Relaxed structures from a DFT study of the aqueous oxidation of the Si-Si bond of SiF-Si at a corner of a ten-atom cage cut from silicon and capped with H, as on a (111) face (a cluster model of silicon) by peracetic acid; 3 further explicit waters, multistep oxidation

They can include metastable forms and fragments. Learned potentials proposed many of the starting structures.

The reactants' complex (2 C, 1 F, 25 H, 6 O and 10 Si atoms, singlet), relaxed in B3LYP-D4 in a continuum of water:
44
pbc="F F F"
F 1.876 0.553 0.596
Si 0.761 -0.494 -0.054
Si 1.234 -2.645 0.759
Si -0.297 -4.148 -0.199
Si -2.478 -3.519 0.399
Si -2.92 -1.35 -0.38
Si -2.714 -1.304 -2.718
Si -0.539 -1.935 -3.333
Si -0.078 -4.094 -2.535
Si 0.978 -0.409 -2.392
Si -1.4 0.155 0.597
O 2.26 4.075 1.978
O 2.48 2.843 2.672
C 1.338 2.199 3.001
C 1.638 0.963 3.792
O 0.23 2.599 2.706
O -0.955 4.422 0.965
O 2.509 3.155 -0.453
O 0.04 3.651 -1.465
H 2.629 -3.021 0.396
H 1.114 -2.65 2.242
H -0.005 -5.521 0.305
H -2.628 -3.566 1.88
H -3.452 -4.475 -0.197
H -4.303 -0.95 0.01
H -3.001 0.066 -3.225
H -3.7 -2.239 -3.325
H -0.399 -1.902 -4.818
H -1.027 -5.064 -3.148
H 1.304 -4.49 -2.923
H 0.68 0.97 -2.866
H 2.376 -0.749 -2.774
H -1.526 0.096 2.077
H -1.682 1.54 0.137
H 1.626 3.311 -0.883
H 1.391 1.167 4.846
H 0.989 0.152 3.436
H 2.693 0.674 3.717
H -0.68 5.333 1.149
H -0.447 3.869 1.598
H 2.509 2.205 -0.247
H 2.365 3.778 1.009
H -0.397 2.822 -1.716
H -0.391 3.924 -0.616

The products' complex (2 C, 1 F, 25 H, 6 O and 10 Si atoms, singlet), relaxed in B3LYP-D4 in a continuum of water:
44
pbc="F F F"
F 2.547 -0.353 -1.812
Si 1.109 0.371 -1.483
Si 0.135 0.986 -3.539
Si -1.825 2.23 -3.165
Si -1.429 3.977 -1.645
Si -0.651 3.115 0.398
Si -2.238 1.617 1.276
Si -2.928 -0.048 -0.233
Si -3.54 0.884 -2.298
Si -1.199 -1.602 -0.541
Si 1.459 2.177 -0.032
O 0.224 -0.76 -0.705
O 2.604 -1.149 2.398
C 1.551 -0.849 2.96
C 1.351 0.435 3.711
O 0.492 -1.634 2.964
O 3.431 -2.387 0.05
O 1.472 -4.17 -0.528
O 0.747 -4.063 2.08
H -0.157 -0.23 -4.347
H 1.122 1.826 -4.27
H -2.267 2.799 -4.472
H -0.422 4.924 -2.2
H -2.7 4.722 -1.433
H -0.487 4.233 1.371
H -3.43 2.428 1.655
H -1.715 0.979 2.514
H -4.106 -0.76 0.345
H -4.757 1.726 -2.129
H -3.866 -0.21 -3.254
H -1.414 -2.417 -1.765
H -1.067 -2.501 0.623
H 2.296 3.194 -0.726
H 2.157 1.735 1.2
H 2.233 -3.546 -0.402
H 2.259 1.046 3.682
H 0.511 0.989 3.265
H 1.077 0.207 4.753
H 3.348 -1.672 -0.603
H 3.096 -1.998 0.888
H 0.99 -4.162 1.12
H 1.873 -5.014 -0.785
H 0.666 -2.546 2.545
H 1.445 -4.527 2.567

An intermediate (2 C, 1 F, 25 H, 6 O and 10 Si atoms, singlet), relaxed in B3LYP-D4 in a continuum of water:
44
pbc="F F F"
F 0.864 2.356 -1.102
Si 0.16 0.852 -0.801
Si -2.087 0.764 -0.101
Si -2.993 -1.385 -0.383
Si -1.515 -3.027 0.406
Si 0.46 -3.025 -0.859
Si -0.032 -3.263 -3.139
Si -1.338 -1.432 -3.8
Si -3.381 -1.679 -2.676
Si -0.29 0.586 -3.178
Si 1.608 -0.992 -0.594
O 0.676 1.459 1.078
O 0.296 0.41 1.971
C -0.156 0.848 3.158
C -0.648 -0.298 3.989
O -0.17 2.02 3.487
O 3.412 3.425 -0.613
O 2.998 2.23 1.64
O 2.067 3.757 3.493
H -2.867 1.688 -0.977
H -2.319 1.213 1.3
H -4.279 -1.477 0.37
H -2.165 -4.365 0.313
H -1.198 -2.782 1.841
H 1.337 -4.146 -0.406
H -0.758 -4.54 -3.393
H 1.245 -3.313 -3.907
H -1.574 -1.499 -5.274
H -3.965 -3.023 -2.948
H -4.368 -0.66 -3.133
H -1.163 1.681 -3.71
H 0.964 0.661 -3.994
H 2.612 -0.904 -1.695
H 2.375 -1.021 0.681
H 2.783 2.896 2.382
H -0.302 -0.166 5.023
H -1.749 -0.263 3.985
H -0.32 -1.265 3.588
H 2.586 3.1 -1.021
H 4.129 3.058 -1.154
H 3.276 2.74 0.803
H 2.059 1.831 1.401
H 1.24 3.236 3.579
H 2.491 3.715 4.365

A reactant or product on its own (1 F, 15 H, 1 O and 10 Si atoms, singlet), relaxed in B3LYP-D4 in a continuum of water:
27
pbc="F F F"
F -1.91 -1.081 -3.408
Si -1.164 -0.61 -2.03
O -0.029 -1.744 -1.742
Si 1.207 -2.54 -0.987
Si 1.822 -1.347 0.935
Si 0.011 -1.227 2.429
Si -1.703 0.19 1.671
Si -0.816 2.324 1.255
Si 0.847 2.204 -0.398
Si 2.577 0.798 0.343
Si -0.118 1.462 -2.408
Si -2.735 -0.616 -0.28
H 2.339 -2.649 -1.942
H 0.739 -3.909 -0.65
H 2.94 -2.087 1.592
H 0.5 -0.697 3.733
H -0.527 -2.595 2.664
H -2.737 0.285 2.743
H -1.9 3.245 0.815
H -0.227 2.867 2.51
H 1.416 3.564 -0.626
H 3.622 0.68 -0.711
H 3.202 1.433 1.537
H 0.911 1.317 -3.475
H -1.139 2.45 -2.853
H -3.255 -1.996 -0.079
H -3.869 0.28 -0.638
